Relaxed structures from a DFT study of a single Co adatom on Co(0001) with Ta in a quarter of its top layer

They can include metastable forms and reference structures, such as a clean host or a free molecule. Learned potentials proposed many of the starting structures, and made any amorphous part.

A clean slab (Co60Ta4, net moment 99.2 μB), relaxed in r2SCAN+rVV10 with the first 32 atoms held:
64
Lattice="9.8556 0 0 4.9278 8.5352 0 0 0 21.5" pbc="T T F"
Co 0 0 2
Co 2.464 0 2
Co 4.928 0 2
Co 7.392 0 2
Co 1.232 2.134 2
Co 3.696 2.134 2
Co 6.16 2.134 2
Co 8.624 2.134 2
Co 2.464 4.268 2
Co 4.928 4.268 2
Co 7.392 4.268 2
Co 9.856 4.268 2
Co 3.696 6.401 2
Co 6.16 6.401 2
Co 8.624 6.401 2
Co 11.088 6.401 2
Co 2.464 1.423 4.003
Co 4.928 1.423 4.003
Co 7.392 1.423 4.003
Co 9.856 1.423 4.003
Co 3.696 3.556 4.003
Co 6.16 3.556 4.003
Co 8.624 3.556 4.003
Co 11.088 3.556 4.003
Co 4.928 5.69 4.003
Co 7.392 5.69 4.003
Co 9.856 5.69 4.003
Co 12.319 5.69 4.003
Co 6.16 7.824 4.003
Co 8.624 7.824 4.003
Co 11.088 7.824 4.003
Co 13.551 7.824 4.003
Co 3.698 2.135 6.045
Co 6.158 2.135 6.045
Co 8.626 2.135 6.045
Co 11.086 2.135 6.045
Co 4.928 4.265 6.045
Co 9.856 4.265 6.045
Co 6.162 6.403 6.045
Co 8.622 6.403 6.045
Co 11.09 6.403 6.045
Co 13.549 6.403 6.045
Co 7.392 8.533 6.045
Co 12.32 8.533 6.045
Co 0 0 6.073
Co 4.928 0 6.073
Co 2.464 4.268 6.073
Co 7.392 4.268 6.073
Co 4.928 1.426 8.021
Co 9.856 1.426 8.021
Co 3.699 3.555 8.021
Co 6.157 3.555 8.021
Co 8.626 3.555 8.021
Co 11.085 3.555 8.021
Co 7.392 5.693 8.021
Co 12.32 5.693 8.021
Co 6.162 7.822 8.021
Co 8.621 7.822 8.021
Co 11.09 7.822 8.021
Co 13.549 7.822 8.021
Ta 2.464 1.423 8.251
Ta 7.392 1.423 8.251
Ta 4.928 5.69 8.251
Ta 9.856 5.69 8.251

A clean slab (Co60Ta4, net moment 93.5 μB), relaxed in RPBE with the first 32 atoms held:
64
Lattice="10.0624 0 0 5.0312 8.7143 0 0 0 21.9511" pbc="T T F"
Co 0 0 2.042
Co 2.516 0 2.042
Co 5.031 0 2.042
Co 7.547 0 2.042
Co 1.258 2.179 2.042
Co 3.773 2.179 2.042
Co 6.289 2.179 2.042
Co 8.805 2.179 2.042
Co 2.516 4.357 2.042
Co 5.031 4.357 2.042
Co 7.547 4.357 2.042
Co 10.062 4.357 2.042
Co 3.773 6.536 2.042
Co 6.289 6.536 2.042
Co 8.805 6.536 2.042
Co 11.32 6.536 2.042
Co 2.516 1.452 4.087
Co 5.031 1.452 4.087
Co 7.547 1.452 4.087
Co 10.062 1.452 4.087
Co 3.773 3.631 4.087
Co 6.289 3.631 4.087
Co 8.805 3.631 4.087
Co 11.32 3.631 4.087
Co 5.031 5.809 4.087
Co 7.547 5.809 4.087
Co 10.062 5.809 4.087
Co 12.578 5.809 4.087
Co 6.289 7.988 4.087
Co 8.805 7.988 4.087
Co 11.32 7.988 4.087
Co 13.836 7.988 4.087
Co 3.776 2.18 6.148
Co 6.286 2.18 6.148
Co 8.808 2.18 6.148
Co 11.317 2.18 6.148
Co 5.031 4.354 6.148
Co 10.062 4.354 6.148
Co 6.292 6.537 6.148
Co 8.802 6.537 6.148
Co 11.323 6.537 6.148
Co 13.833 6.537 6.148
Co 7.547 8.711 6.148
Co 12.578 8.711 6.148
Co 0 0 6.181
Co 5.031 0 6.181
Co 2.516 4.357 6.181
Co 7.547 4.357 6.181
Co 5.031 1.45 8.155
Co 10.062 1.45 8.155
Co 3.771 3.632 8.155
Co 6.291 3.632 8.155
Co 8.802 3.632 8.155
Co 11.322 3.632 8.155
Co 7.547 5.807 8.155
Co 12.578 5.807 8.155
Co 6.287 7.989 8.155
Co 8.807 7.989 8.155
Co 11.318 7.989 8.155
Co 13.838 7.989 8.155
Ta 2.516 1.452 8.346
Ta 7.547 1.452 8.346
Ta 5.031 5.809 8.346
Ta 10.062 5.809 8.346
